Relaxed structures from a DFT study of perovskite SrTiO3 with 3 Ba for Sr in 4 formula units; lowest arrangement found, (001) film clamped to the lattice of SrVO3

They can include metastable forms, forms that only their symmetry keeps from distorting, and reference structures, such as a clean host or a free molecule. Many lattices were held, and may come from another functional. Learned potentials proposed many of the starting structures, and made any amorphous part.

A crystal, started in the perovskite structure (Ba3SrTi4O12), relaxed in PBEsol while clamped as a (001) film:
{"group": "P4mm", "cell": {"a": 5.389, "c": 8.531}, "sites": [["Ba", "1a", 0, 0, 0.0097], ["Ba", "1a", 0, 0, 0.5124], ["Ba", "1b", 0.5, 0.5, 0.5124], ["O", "2c", 0, 0.5, 0.4775], ["O", "2c", 0, 0.5, 0.9858], ["O", "4d", 0.2501, 0.2501, 0.743], ["O", "4d", 0.2522, 0.2522, 0.2345], ["Sr", "1b", 0.5, 0.5, 0.0238], ["Ti", "2c", 0, 0.5, 0.2651], ["Ti", "2c", 0, 0.5, 0.7747]]}

A crystal, started in the perovskite structure (Ba3SrTi4O12), relaxed in r2SCAN+rVV10 while clamped as a (001) film:
{"group": "P4mm", "cell": {"a": 5.4, "c": 8.546}, "sites": [["Ba", "1a", 0, 0, 0.0088], ["Ba", "1a", 0, 0, 0.5108], ["Ba", "1b", 0.5, 0.5, 0.5108], ["O", "2c", 0, 0.5, 0.477], ["O", "2c", 0, 0.5, 0.9858], ["O", "4d", 0.2504, 0.2504, 0.7445], ["O", "4d", 0.2523, 0.2523, 0.2351], ["Sr", "1b", 0.5, 0.5, 0.0209], ["Ti", "2c", 0, 0.5, 0.2646], ["Ti", "2c", 0, 0.5, 0.7749]]}

A crystal, started in the perovskite structure (Ba3SrTi4O12), relaxed in LDA while clamped as a (001) film:
{"group": "P4mm", "cell": {"a": 5.34, "c": 8.34}, "sites": [["Ba", "1a", 0, 0, 0.0075], ["Ba", "1a", 0, 0, 0.5095], ["Ba", "1b", 0.5, 0.5, 0.5095], ["O", "2c", 0, 0.5, 0.4816], ["O", "2c", 0, 0.5, 0.9886], ["O", "4d", 0.2504, 0.2504, 0.7438], ["O", "4d", 0.2523, 0.2523, 0.2355], ["Sr", "1b", 0.5, 0.5, 0.0191], ["Ti", "2c", 0, 0.5, 0.2635], ["Ti", "2c", 0, 0.5, 0.7721]]}
